Relaxed point defects in BaIn2P2 (P63/mmc)

Each is one defect in a periodic cell, named by the atoms that it adds and removes. Nearby atoms may have rearranged, and its site needn't be the most stable one. Unless it was free, the lattice is the bulk crystal's, which may come from another functional.

One In vacancy (Ba14In27P28), relaxed in r2SCAN:
69
Lattice="-8.395 -7.2703 0 10.4937 -3.6351 0 0 0 18.4325" pbc="T T T"
Ba -4.156 -7.277 0.016
Ba 6.27 -3.668 0.015
Ba -2.099 -3.636 0.019
Ba 2.083 -3.597 0.015
Ba 2.098 -10.847 0.131
Ba 0.051 -7.3 0.131
Ba 4.147 -7.301 0.131
P -0.061 -9.727 2.101
P -6.237 -6.095 2.102
P -2.06 -6.052 2.14
P 6.283 -6.096 2.14
P 2.101 -5.99 2.102
P -0.025 -2.394 2.14
P 4.197 -2.424 2.131
In -2.067 -8.518 3.137
In -4.219 -4.91 3.147
In 4.151 -4.857 3.138
In 0.066 -4.835 3.147
In 8.352 -4.797 3.146
In 2.113 -1.167 3.137
In -2.144 -8.444 5.935
In 8.409 -4.896 5.941
In -4.163 -4.812 5.941
In -0.048 -4.835 5.941
In 4.254 -4.828 5.935
In 2.088 -1.271 5.935
In 2.099 -8.483 6.305
P -0.011 -9.696 7.013
P -6.289 -6.069 7.013
P 2.104 -6.049 7.014
P -2.111 -6.056 7.096
P 6.306 -6.051 7.096
P 0.003 -2.436 7.096
P 4.197 -2.424 7.088
Ba -4.21 -7.27 9.206
Ba -2.099 -3.636 9.211
Ba 2.104 -3.647 9.206
Ba 6.303 -3.626 9.206
Ba 4.233 -7.253 9.256
Ba -0.034 -7.249 9.256
Ba -0.002 -0.041 9.256
P -2.108 -8.481 11.328
P 2.099 -8.483 11.313
P -4.194 -4.851 11.332
P 0.001 -4.842 11.332
P 4.203 -4.841 11.328
P 8.39 -4.849 11.332
P 2.102 -1.221 11.328
In 0.001 -9.693 12.435
In -6.297 -6.059 12.434
In -2.098 -6.059 12.442
In 2.099 -6.06 12.434
In 6.296 -6.06 12.442
In 0 -2.424 12.442
In 4.197 -2.424 12.444
In 0.01 -9.696 15.238
In -2.101 -6.062 15.245
In 2.092 -6.067 15.238
In 6.295 -6.056 15.245
In -6.299 -6.049 15.238
In 0.003 -2.425 15.245
In 4.197 -2.424 15.247
P -2.079 -8.489 16.301
P 2.099 -8.483 16.3
P -0.003 -4.857 16.308
P 4.182 -4.862 16.3
P -4.205 -4.84 16.308
P 8.405 -4.845 16.308
P 2.094 -1.192 16.3
